Relaxed structures: V2CSn

In V2CSn, every Sn atom was replaced by In, Sb or Pb. Each began in the structure of V2CSn, and the atoms and the lattice relaxed within its symmetry.

V2CSn (P63/mmc), relaxed in mBEEF (VASP):
{"group": "P6_3/mmc", "cell": {"a": 3.098, "c": 12.758}, "sites": [["C", "2a", 0, 0, 0], ["Sn", "2c", "1/3", "2/3", 0.25], ["V", "4f", "1/3", "2/3", 0.5774]]}

V2CSn (P63/mmc), relaxed in HISS (our DFT code):
{"group": "P6_3/mmc", "cell": {"a": 3.101, "c": 12.587}, "sites": [["C", "2a", 0, 0, 0], ["Sn", "2c", "1/3", "2/3", 0.25], ["V", "4f", "1/3", "2/3", 0.5735]]}

V2CSn (P63/mmc), relaxed in HSE06 (our DFT code):
{"group": "P6_3/mmc", "cell": {"a": 3.113, "c": 12.664}, "sites": [["C", "2a", 0, 0, 0], ["Sn", "2c", "1/3", "2/3", 0.25], ["V", "4f", "1/3", "2/3", 0.574]]}

V2CIn (P63/mmc), relaxed in mBEEF (VASP):
{"group": "P6_3/mmc", "cell": {"a": 3.008, "c": 13.444}, "sites": [["C", "2a", 0, 0, 0], ["In", "2c", "1/3", "2/3", 0.25], ["V", "4f", "1/3", "2/3", 0.5783]]}

V2CSb (P63/mmc), relaxed in mBEEF (VASP):
{"group": "P6_3/mmc", "cell": {"a": 3.15, "c": 12.286}, "sites": [["C", "2a", 0, 0, 0], ["Sb", "2c", "1/3", "2/3", 0.25], ["V", "4f", "1/3", "2/3", 0.5793]]}

V2CPb (P63/mmc), relaxed in PBEsol (our DFT code) (doubtful: two programs disagree under PBEsol):
{"group": "P6_3/mmc", "cell": {"a": 3.156, "c": 12.927}, "sites": [["C", "2a", 0, 0, 0], ["Pb", "2c", "1/3", "2/3", 0.25], ["V", "4f", "1/3", "2/3", 0.5713]]}

V2CPb (P63/mmc), relaxed in mBEEF (VASP):
{"group": "P6_3/mmc", "cell": {"a": 3.166, "c": 12.944}, "sites": [["C", "2a", 0, 0, 0], ["Pb", "2c", "1/3", "2/3", 0.25], ["V", "4f", "1/3", "2/3", 0.5721]]}

V2CPb (P63/mmc), relaxed in HISS (our DFT code):
{"group": "P6_3/mmc", "cell": {"a": 3.18, "c": 12.803}, "sites": [["C", "2a", 0, 0, 0], ["Pb", "2c", "1/3", "2/3", 0.25], ["V", "4f", "1/3", "2/3", 0.5666]]}

V2CPb (P63/mmc), relaxed in HSE06 (our DFT code):
{"group": "P6_3/mmc", "cell": {"a": 3.188, "c": 12.853}, "sites": [["C", "2a", 0, 0, 0], ["Pb", "2c", "1/3", "2/3", 0.25], ["V", "4f", "1/3", "2/3", 0.5676]]}

V2CPb (P63/mmc), held on the lattice of V2CSn, relaxed in r2SCAN (our DFT code):
{"group": "P6_3/mmc", "cell": {"a": 3.116, "c": 12.834}, "sites": [["C", "2a", 0, 0, 0], ["Pb", "2c", "1/3", "2/3", 0.25], ["V", "4f", "1/3", "2/3", 0.5728]]}

V2CPb (P63/mmc), held on the lattice of V2CSn, relaxed in PBEsol (our DFT code):
{"group": "P6_3/mmc", "cell": {"a": 3.067, "c": 12.883}, "sites": [["C", "2a", 0, 0, 0], ["Pb", "2c", "1/3", "2/3", 0.25], ["V", "4f", "1/3", "2/3", 0.5748]]}

V2CPb (P63/mmc), held on the lattice of V2CSn, relaxed in mBEEF (VASP):
{"group": "P6_3/mmc", "cell": {"a": 3.098, "c": 12.759}, "sites": [["C", "2a", 0, 0, 0], ["Pb", "2c", "1/3", "2/3", 0.25], ["V", "4f", "1/3", "2/3", 0.5755]]}

V2CPb (P63/mmc), held on the lattice of V2CSn, relaxed in HSE06 (our DFT code):
{"group": "P6_3/mmc", "cell": {"a": 3.113, "c": 12.664}, "sites": [["C", "2a", 0, 0, 0], ["Pb", "2c", "1/3", "2/3", 0.25], ["V", "4f", "1/3", "2/3", 0.5713]]}
